Relaxed structures: P42/mnm RuO2(100) on C2/m TaSb2(001)

4 cells of RuO2(100) on 3 of TaSb2(001), with [011] along [110]; the film is strained by +1.6% and −0.1% in the plane and −0.9% along its normal. The learned potential PET-MAD placed the film on the substrate, for up to three pairs of terminations. DFT then relaxed up to 6 Å on each side of the interface, with the rest of the substrate held and the rest of the film rigid, and the same atoms of each slab alone.

The interface (48 O, 24 Ru, 24 Sb and 12 Ta atoms), relaxed in r2SCAN+rVV10:
108
Lattice="-1.8359 5.1224 0 -9.1796 -5.1224 0 0 0 40.32" pbc="T T F"
Sb -9.178 0.469 6.829
Sb -5.507 0.469 6.829
Sb -1.835 0.469 6.829
Sb -9.18 -2.49 7.487
Sb -5.508 -2.49 7.487
Sb -3.672 2.632 7.487
Ta -7.342 -3.47 9.506
Ta -5.506 1.653 9.506
Ta -1.834 1.653 9.506
Sb -7.342 -0.55 10.02
Sb -3.67 -0.55 10.02
Sb -1.834 4.572 10.02
Sb -9.18 -2.777 11.655
Sb -5.508 -2.777 11.655
Sb -3.672 2.345 11.655
Ta -9.18 0.152 12.215
Ta -5.508 0.152 12.215
Ta -1.836 0.152 12.215
Sb -7.344 -0.739 14.198
Sb -3.672 -0.739 14.198
Sb -1.836 4.383 14.198
Sb -7.344 -3.483 14.697
Sb -5.508 1.639 14.697
Sb -1.836 1.639 14.697
Ta -3.632 0.729 16.633
Ta -9.166 -4.316 16.73
Ta -7.344 0.718 16.68
Sb -5.55 -1.458 17.057
Sb -9.198 -1.39 17.203
Sb -3.659 3.739 17.318
Sb -5.396 1.391 18.698
Sb -7.278 -3.62 18.844
Sb -1.908 1.759 18.764
Ta -3.987 -1.004 19.36
Ta -7.206 -0.787 19.541
Ta -10.691 -0.603 19.986
O -8.775 -1.676 20.466
O -1.214 0.383 20.495
O -6.861 0.744 20.721
O -4.93 3.33 20.846
Ru -8.647 0.175 21.389
Ru -1.312 2.412 21.39
Ru -4.988 -2.399 21.451
Ru -3.155 0.11 21.53
O -10.455 -0.726 22.014
O -6.676 -3.131 22.187
O -4.843 -0.623 22.276
O -2.985 1.881 22.253
O -9.363 -3.235 22.853
O -2.058 -0.71 22.881
O -7.615 -0.648 22.872
O -5.723 1.898 22.871
Ru -7.764 -2.452 23.658
Ru -5.944 0.115 23.668
Ru -0.427 0.091 23.67
Ru -4.085 2.656 23.676
O -7.946 -4.277 24.48
O -6.133 -1.683 24.515
O -4.292 0.87 24.525
O -2.438 3.431 24.514
O -8.87 -1.702 25.032
O -3.376 -1.692 25.024
O -7.057 0.879 25.023
O -1.523 0.869 25.028
Ru -4.992 -2.47 25.88
Ru -8.662 0.085 25.877
Ru -3.151 0.085 25.878
Ru -1.312 2.645 25.876
O -6.606 -3.261 26.743
O -10.278 -0.7 26.743
O -4.77 -0.7 26.743
O -2.934 1.861 26.743
O -9.358 -3.259 27.215
O -7.522 -0.697 27.215
O -2.014 -0.697 27.215
O -5.686 1.864 27.215
Ru -7.751 -2.476 28.087
Ru -5.915 0.085 28.087
Ru -0.407 0.085 28.087
Ru -4.079 2.646 28.087
O -7.971 -4.249 28.947
O -6.135 -1.688 28.947
O -4.299 0.873 28.947
O -2.463 3.434 28.947
O -8.888 -1.686 29.444
O -3.38 -1.686 29.444
O -7.052 0.875 29.444
O -1.544 0.875 29.444
Ru -5 -2.469 30.309
Ru -8.672 0.092 30.309
Ru -3.164 0.092 30.309
Ru -1.328 2.653 30.309
O -6.615 -3.257 31.174
O -10.287 -0.695 31.174
O -4.78 -0.696 31.174
O -2.944 1.866 31.174
O -9.398 -3.242 31.692
O -7.562 -0.681 31.692
O -2.055 -0.681 31.692
O -5.727 1.88 31.692
Ru -7.687 -2.522 32.534
Ru -5.851 0.039 32.534
Ru -0.343 0.039 32.534
Ru -4.015 2.6 32.534
O -8.141 -4.131 33.444
O -6.305 -1.569 33.444
O -4.469 0.992 33.444
O -2.634 3.553 33.444

The strained slab of P42/mnm RuO2(100) alone (48 O and 24 Ru atoms), relaxed in r2SCAN+rVV10:
72
Lattice="-1.8359 5.1224 0 -9.1796 -5.1224 0 0 0 26.88" pbc="T T F"
O -9.004 -1.572 6.972
O -3.496 -1.572 6.972
O -7.168 0.989 6.972
O -1.66 0.989 6.972
Ru -4.858 -2.534 7.904
Ru -8.53 0.027 7.904
Ru -3.023 0.027 7.904
Ru -1.187 2.588 7.904
O -6.572 -3.256 8.741
O -10.244 -0.695 8.741
O -4.736 -0.695 8.741
O -2.9 1.866 8.741
O -9.29 -3.276 9.259
O -7.454 -0.714 9.259
O -1.946 -0.714 9.259
O -5.618 1.847 9.259
Ru -7.679 -2.488 10.119
Ru -5.843 0.073 10.119
Ru -0.335 0.073 10.119
Ru -4.007 2.635 10.119
O -7.889 -4.269 10.983
O -6.053 -1.708 10.983
O -4.218 0.853 10.983
O -2.382 3.415 10.983
O -8.806 -1.708 11.473
O -3.298 -1.708 11.473
O -6.97 0.853 11.473
O -1.462 0.853 11.473
Ru -4.91 -2.497 12.339
Ru -8.582 0.065 12.339
Ru -3.074 0.065 12.339
Ru -1.238 2.626 12.339
O -6.528 -3.283 13.202
O -10.2 -0.721 13.202
O -4.692 -0.721 13.202
O -2.857 1.84 13.202
O -9.28 -3.28 13.673
O -7.445 -0.718 13.673
O -1.937 -0.718 13.673
O -5.609 1.843 13.673
Ru -7.673 -2.497 14.546
Ru -5.837 0.064 14.546
Ru -0.33 0.064 14.546
Ru -4.001 2.625 14.546
O -7.894 -4.27 15.406
O -6.058 -1.709 15.406
O -4.222 0.852 15.406
O -2.386 3.413 15.406
O -8.81 -1.707 15.903
O -3.303 -1.707 15.903
O -6.975 0.854 15.903
O -1.467 0.854 15.903
Ru -4.922 -2.49 16.768
Ru -8.594 0.071 16.768
Ru -3.086 0.071 16.768
Ru -1.25 2.632 16.768
O -6.538 -3.278 17.633
O -10.21 -0.717 17.633
O -4.702 -0.717 17.633
O -2.866 1.845 17.633
O -9.321 -3.264 18.151
O -7.485 -0.702 18.151
O -1.977 -0.702 18.151
O -5.649 1.859 18.151
Ru -7.609 -2.543 18.993
Ru -5.773 0.018 18.993
Ru -0.266 0.018 18.993
Ru -3.937 2.579 18.993
O -8.064 -4.152 19.902
O -6.228 -1.591 19.902
O -4.392 0.971 19.902
O -2.556 3.532 19.902
